Relaxed structures: CoAl on ZnSe(110)

The contact is strained to fit the semiconductor's face, in one or more orientations, and the learned potential PET-MAD chose the terminations. DFT then relaxed each cell, with the semiconductor's middle held.

A periodic cell with two interfaces (Al29Co28Se26Zn23), relaxed in r2SCAN:
106
Lattice="4.0073 5.6671 0 -4.0073 5.6671 0 -0.0517 -0.0182 39.5794" pbc="T T T"
Zn -2.004 2.834 0
Zn 2.004 2.834 0
Se 0 4.25 0
Se 0 9.917 0
Zn -4.007 5.667 2.004
Zn 0 5.667 2.004
Se -2.004 7.084 2.004
Se 2.004 7.084 2.004
Zn -2.004 2.834 4.007
Se 0 4.25 4.007
Zn -2.004 8.501 4.007
Se 0 9.918 4.007
Zn -4.007 5.667 6.011
Zn 0 5.667 6.011
Se -2.004 7.084 6.011
Se 2.004 7.084 6.011
Se 0.003 9.789 7.924
Zn 1.928 2.817 8.027
Se -0.002 4.318 8.047
Zn -1.929 2.79 8.054
Zn -0.016 11.307 9.73
Zn 0.067 5.865 9.955
Se -2.083 7.126 10.059
Se 2.121 7.174 10.123
Zn 0.205 1.76 11.942
Se -0.189 10.065 12.029
Se -0.229 4.557 12.052
Al -1.972 4.508 13.85
Al 2.051 4.506 13.834
Co 0.073 0.241 13.895
Co 0.084 3.096 13.943
Al -1.897 7.325 13.924
Al 2.026 7.325 13.888
Co 0.083 5.86 14
Co 0.085 8.782 13.983
Al 0.043 1.662 15.89
Co -1.957 3.087 15.918
Co 2.049 3.089 15.919
Al 0.043 4.493 15.928
Co -1.965 5.91 15.925
Co 2.051 5.912 15.923
Al 0.049 7.331 15.909
Al 0.042 10.176 15.912
Co 0.044 0.249 17.914
Co 0.045 3.08 17.916
Al -1.96 4.497 17.9
Al 2.048 4.5 17.9
Co 0.043 5.916 17.92
Al -1.961 7.333 17.891
Al 2.049 7.332 17.891
Co 0.043 8.749 17.915
Al 0.043 1.665 19.9
Co -1.96 3.08 19.899
Co 2.047 3.08 19.899
Al 0.043 4.498 19.9
Co -1.961 5.916 19.899
Co 2.047 5.917 19.899
Al 0.043 7.332 19.9
Al 0.043 10.166 19.898
Co 0.042 0.249 21.883
Co 0.042 3.082 21.89
Al -1.961 4.499 21.896
Al 2.044 4.498 21.894
Co 0.042 5.915 21.89
Al -1.963 7.331 21.904
Al 2.045 7.333 21.903
Co 0.042 8.748 21.884
Al 0.036 1.663 23.892
Co -1.964 3.092 23.88
Co 2.042 3.089 23.881
Al 0.041 4.501 23.899
Co -1.96 5.908 23.885
Co 2.04 5.906 23.876
Al 0.037 7.329 23.893
Al 0.044 10.169 23.87
Al 2.02 7.326 25.849
Co -0.016 0.214 25.86
Co -0.024 3.08 25.886
Al -1.961 4.501 25.943
Al 2.048 4.502 25.922
Co -0.01 5.942 25.927
Al -2.01 7.329 25.861
Co -0.013 8.759 25.856
Se 0.415 4.453 27.759
Se 0.434 10.177 27.794
Zn -0.146 1.563 27.934
Al -0.067 7.601 27.903
Se -1.933 7.234 29.461
Se 1.801 7.206 29.49
Zn -0.14 5.595 29.944
Se -0.052 10.113 31.473
Zn -1.862 8.573 31.622
Zn 1.756 8.567 31.621
Se -0.058 4.073 31.701
Zn -0.052 5.649 33.569
Zn 3.956 5.649 33.569
Se -2.055 7.066 33.569
Se 1.952 7.066 33.569
Zn 1.952 2.815 35.572
Se -0.052 4.232 35.572
Zn 1.952 8.483 35.572
Se -0.052 9.899 35.572
Zn -0.052 5.649 37.576
Zn 3.956 5.649 37.576
Se -2.055 7.066 37.576
Se 1.952 7.066 37.576

A periodic cell with two interfaces (Al43Co39Se39Zn37), relaxed in r2SCAN:
158
Lattice="4.0073 5.6671 0 -8.0145 5.6671 0 3.7708 -1.2638 40.1823" pbc="T T T"
Zn -2.004 2.834 0
Zn 2.004 2.834 0
Se -4.007 4.25 0
Se 0 4.25 0
Zn -2.004 8.501 0
Se -4.007 9.918 0
Zn -4.007 5.667 2.004
Zn 0 5.667 2.004
Zn 4.007 5.667 2.004
Se -6.011 7.084 2.004
Se -2.004 7.084 2.004
Se 2.004 7.084 2.004
Zn -2.004 2.834 4.007
Zn 2.004 2.834 4.007
Se -4.007 4.25 4.007
Se 0 4.25 4.007
Zn -2.004 8.501 4.007
Se -4.007 9.918 4.007
Zn -4.007 5.667 6.011
Zn 0 5.667 6.011
Zn 4.007 5.667 6.011
Se -6.011 7.084 6.011
Se -2.004 7.084 6.011
Se 2.004 7.084 6.011
Se -4.033 4.069 7.875
Zn -1.873 2.853 7.996
Zn 1.98 2.889 7.99
Zn -2.119 8.485 8.017
Se 3.972 4.298 8.086
Se 0.041 4.361 8.071
Zn -4.143 5.795 9.439
Se 1.997 1.432 10.007
Se -2.137 6.956 9.96
Zn 3.934 5.78 10.063
Se 2.06 7.325 10.083
Zn 0.043 5.811 10.157
Se 0.729 4.523 12.074
Zn -1.494 3.008 12.185
Zn -2.829 7.144 12.29
Se -0.368 8.754 12.3
Zn -5.56 6.332 12.404
Se 4.139 5.269 12.543
Al 0.468 6.133 14.055
Al -0.845 1.412 14.177
Co -2.899 2.802 14.156
Co -0.227 3.708 14.154
Al -4.839 4.462 14.227
Al -2.177 5.264 14.185
Co -4.144 6.796 14.198
Co -1.439 7.661 14.185
Al -3.477 9.076 14.205
Al 1.836 2.475 14.259
Al -1.539 3.397 16.136
Al 1.174 4.347 16.078
Co -0.825 5.758 16.141
Al -5.553 6.25 16.125
Co 1.824 6.695 16.133
Co 0.457 1.988 16.172
Co 3.193 2.93 16.176
Co -3.525 4.848 16.173
Al 3.835 5.289 16.162
Al -2.814 7.189 16.167
Al -0.174 8.131 16.168
Co -2.179 9.558 16.171
Co 1.158 0.111 18.14
Al -0.86 1.522 18.141
Al 1.821 2.466 18.135
Co -0.188 3.885 18.14
Co 2.483 4.818 18.123
Al -2.174 5.299 18.149
Al 0.493 6.236 18.137
Co -2.858 2.943 18.156
Al 4.504 3.405 18.154
Al -4.855 4.359 18.154
Co -4.177 6.71 18.156
Co -1.501 7.655 18.166
Al 2.494 0.58 20.131
Co 0.484 1.992 20.129
Co 3.158 2.939 20.125
Al -1.518 3.414 20.148
Al 1.149 4.353 20.129
Co -3.518 4.826 20.148
Al 3.824 5.299 20.12
Co -0.847 5.773 20.143
Co 1.822 6.716 20.133
Al -2.848 7.186 20.147
Co -2.181 9.553 20.136
Al -0.175 8.134 20.158
Co 1.154 0.107 22.104
Al -0.856 1.529 22.131
Al 1.817 2.469 22.125
Al 4.502 3.406 22.125
Co -0.185 3.886 22.132
Al -4.859 4.354 22.141
Co 2.499 4.82 22.094
Al 0.49 6.251 22.14
Co -4.197 6.725 22.114
Co -1.513 7.661 22.137
Co -2.853 2.947 22.161
Al -2.186 5.304 22.151
Al 2.473 0.582 24.118
Co 0.477 2.005 24.102
Co 3.17 2.935 24.09
Al 1.166 4.382 24.099
Co -3.557 4.849 24.114
Al 3.837 5.302 24.078
Co -0.84 5.781 24.12
Co 1.83 6.73 24.099
Al -2.866 7.17 24.142
Co -2.18 9.531 24.117
Al -1.546 3.42 24.205
Al -0.164 8.141 24.198
Co 2.517 5.023 25.989
Co 5.129 5.78 26.05
Al 1.822 2.591 26.05
Al 4.507 3.296 26.103
Co -0.115 4.004 26.054
Al -2.187 5.238 26.09
Co -1.56 7.577 26.121
Co 3.709 1.007 26.172
Al -0.853 1.641 26.161
Al 0.503 6.301 26.185
Al -0.867 10.013 26.152
Se 3.874 4.772 27.844
Se -0.108 8.464 27.913
Al 2.131 0.884 28.01
Zn -2.867 6.905 28.058
Se 0.156 2.905 28.18
Zn -4.208 4.126 30.077
Zn -0.105 4.462 30.132
Se -2.284 5.709 30.113
Se 1.695 6.05 30.124
Se 1.963 0.149 30.321
Zn 3.699 4.822 30.409
Se 3.822 3.047 32.117
Zn -2.257 7.163 32.101
Zn 1.8 1.706 32.25
Se -0.248 3.01 32.163
Zn 1.747 7.225 32.176
Se -0.274 8.603 32.204
Se 1.767 0.153 34.171
Zn -4.244 4.403 34.171
Zn -0.236 4.403 34.171
Zn 3.771 4.403 34.171
Se -2.24 5.82 34.171
Se 1.767 5.82 34.171
Zn 1.767 1.57 36.175
Se -0.236 2.987 36.175
Se 3.771 2.987 36.175
Zn -2.24 7.237 36.175
Zn 1.767 7.237 36.175
Se -0.236 8.654 36.175
Se 1.767 0.153 38.179
Zn -4.244 4.403 38.179
Zn -0.236 4.403 38.179
Zn 3.771 4.403 38.179
Se -2.24 5.82 38.179
Se 1.767 5.82 38.179

A periodic cell with two interfaces (Al30Co24Se26Zn22), relaxed in r2SCAN:
102
Lattice="0 5.6671 0 -8.0145 0 0 -0.0085 -0.0273 39.2879" pbc="T T T"
Zn -6.011 2.834 0
Zn -2.004 2.834 0
Se -4.007 4.25 0
Se 0 4.25 0
Zn -4.007 0 2.004
Zn 0 0 2.004
Se -6.011 1.417 2.004
Se -2.004 1.417 2.004
Zn -6.011 2.834 4.007
Zn -2.004 2.834 4.007
Se -8.015 4.25 4.007
Se -4.007 4.25 4.007
Zn -8.015 0 6.011
Zn -4.007 0 6.011
Se -6.011 1.417 6.011
Se -2.004 1.417 6.011
Se -4.011 4.22 7.977
Se -0.002 4.211 7.979
Zn -6.012 2.789 8.081
Zn -2.008 2.79 8.081
Zn -4.016 0.221 9.722
Zn -0.005 0.215 9.7
Se -6.029 1.492 10.161
Se -1.997 1.49 10.157
Se -3.973 4.3 11.805
Se -0.014 4.384 12.018
Al -4.04 2.924 13.807
Al -4.039 5.629 13.804
Al -6.745 2.919 13.883
Al -1.34 2.917 13.883
Al -6.746 5.633 13.878
Al -1.337 5.632 13.874
Co -5.376 1.439 15.157
Co -2.706 1.438 15.16
Co -0.035 1.444 15.236
Co -5.394 4.271 15.319
Co -2.687 4.271 15.322
Co -0.036 4.27 15.427
Al -4.041 0.03 16.733
Al -4.041 2.848 16.735
Al -6.708 0.034 16.771
Al -1.375 0.034 16.773
Al -6.707 2.844 16.775
Al -1.376 2.844 16.777
Co -5.369 1.438 18.19
Co -2.715 1.438 18.191
Co -0.034 1.438 18.202
Co -5.371 4.273 18.202
Co -2.713 4.273 18.204
Co -0.035 4.273 18.227
Al -6.711 0.019 19.643
Al -4.042 0.018 19.644
Al -1.373 0.019 19.644
Al -6.711 2.859 19.643
Al -4.042 2.859 19.644
Al -1.373 2.858 19.644
Co -5.369 1.438 21.097
Co -2.715 1.438 21.097
Co -0.035 1.438 21.085
Co -5.371 4.273 21.085
Co -2.714 4.273 21.084
Co -0.035 4.273 21.06
Al -6.709 0.033 22.515
Al -1.376 0.034 22.514
Al -6.708 2.844 22.512
Al -1.377 2.844 22.51
Al -4.042 0.029 22.554
Al -4.042 2.847 22.552
Co -0.036 4.269 23.859
Co -0.035 1.443 24.05
Co -5.395 4.271 23.967
Co -2.688 4.27 23.965
Co -5.377 1.437 24.128
Co -2.707 1.437 24.126
Al -6.746 2.917 25.403
Al -1.34 2.916 25.403
Al -6.747 5.632 25.409
Al -1.338 5.631 25.411
Al -4.042 2.921 25.478
Al -4.041 5.626 25.484
Se -0.022 4.375 27.268
Se -4.002 4.291 27.482
Se -6.036 1.471 29.13
Se -2.005 1.47 29.131
Zn -4.022 0.201 29.57
Zn -0.013 0.195 29.59
Zn -6.02 2.765 31.209
Zn -2.016 2.765 31.209
Se -4.018 4.196 31.311
Se -0.01 4.187 31.308
Se -6.019 1.39 33.277
Se -2.012 1.39 33.277
Zn -4.016 5.64 33.277
Zn -0.009 5.64 33.277
Zn -6.019 2.806 35.281
Zn -2.012 2.806 35.281
Se -4.016 4.223 35.281
Se -0.009 4.223 35.281
Se -6.019 1.39 37.284
Se -2.012 1.39 37.284
Zn -4.016 5.64 37.284
Zn -0.009 5.64 37.284
